Relaxed structures from a DFT study of W on S's site in free-standing monolayer 2H-MoS2

They can include metastable forms and reference structures, such as a clean host or a free molecule. Learned potentials proposed many of the starting structures, and made any amorphous part.

A slab (Mo36S71W, charge -1, net moment 3 μB), relaxed in rev-vdW-DF2:
108
Lattice="19.0201 0 0 -9.5101 16.4719 0 0 0 19" pbc="T T F"
S 0 1.83 7.746
S 3.214 1.811 7.817
S 15.808 1.811 7.819
S -1.59 4.622 7.818
S 1.59 4.623 7.818
S -7.887 15.529 7.819
S 7.887 15.529 7.818
S 6.353 1.83 7.907
S 9.51 1.83 7.927
S 12.668 1.83 7.908
S 4.762 4.58 7.898
S 7.928 4.576 7.929
S 11.092 4.576 7.929
S 14.258 4.58 7.898
S -3.176 7.332 7.907
S 3.177 7.332 7.908
S 6.342 7.324 7.929
S 9.51 7.321 7.937
S 12.679 7.323 7.929
S 0 7.36 7.881
S -4.755 10.066 7.927
S -1.586 10.076 7.918
S 1.586 10.077 7.918
S 4.755 10.066 7.927
S 7.924 10.064 7.929
S 11.097 10.064 7.929
S -6.333 12.8 7.908
S -3.162 12.806 7.918
S 0 12.812 7.923
S 3.162 12.806 7.918
S 6.334 12.8 7.908
S 9.51 12.803 7.898
S -4.721 15.538 7.88
S 4.722 15.537 7.881
S -1.576 15.553 7.918
S 1.576 15.553 7.918
Mo 0 0.013 9.323
Mo -1.572 2.739 9.325
Mo 1.575 2.739 9.322
Mo 4.743 2.739 9.446
Mo 14.278 2.738 9.447
Mo -3.158 5.483 9.447
Mo -0.001 5.499 9.409
Mo 3.158 5.484 9.447
Mo -7.925 13.741 9.447
Mo 7.926 13.741 9.447
Mo -6.333 16.469 9.409
Mo 6.334 16.468 9.41
Mo 7.922 2.742 9.491
Mo 11.099 2.742 9.492
Mo 6.334 5.488 9.487
Mo 9.51 5.489 9.501
Mo 12.686 5.487 9.487
Mo -4.751 8.234 9.492
Mo -1.583 8.238 9.472
Mo 1.584 8.238 9.472
Mo 4.751 8.235 9.492
Mo 7.924 8.237 9.501
Mo 11.097 8.237 9.501
Mo -6.339 10.986 9.492
Mo -3.168 10.982 9.492
Mo 0 10.983 9.49
Mo 3.169 10.983 9.492
Mo 6.339 10.986 9.492
Mo 9.51 10.988 9.487
Mo -4.752 13.727 9.472
Mo -1.584 13.726 9.49
Mo 1.584 13.726 9.49
Mo 4.753 13.727 9.472
Mo -3.169 16.47 9.472
Mo 0 16.47 9.492
Mo 3.169 16.469 9.472
S 3.055 1.822 10.97
S 6.308 1.828 11.039
S 12.712 1.828 11.039
S 15.966 1.821 10.971
S -1.52 4.481 10.971
S 1.519 4.48 10.969
S 4.724 4.558 11.029
S 14.296 4.558 11.029
S -3.152 7.294 11.039
S 0 7.295 11.019
S 3.152 7.294 11.039
S -6.354 12.841 11.039
S 6.355 12.84 11.039
S 9.51 12.847 11.029
S -4.778 15.57 11.019
S 4.778 15.57 11.019
S -7.975 15.663 10.97
S 7.975 15.661 10.97
S 9.51 1.828 11.06
S 7.915 4.571 11.061
S 11.105 4.571 11.061
S 6.331 7.315 11.061
S 9.51 7.321 11.068
S 12.69 7.315 11.061
S -4.752 10.067 11.06
S -1.583 10.058 11.054
S 1.584 10.058 11.054
S 4.753 10.068 11.06
S 7.926 10.077 11.061
S 11.094 10.078 11.061
S -3.176 12.817 11.054
S 0 12.812 11.06
S 3.177 12.817 11.054
S -1.593 15.56 11.053
S 1.593 15.559 11.054
W 0.006 1.828 11.254
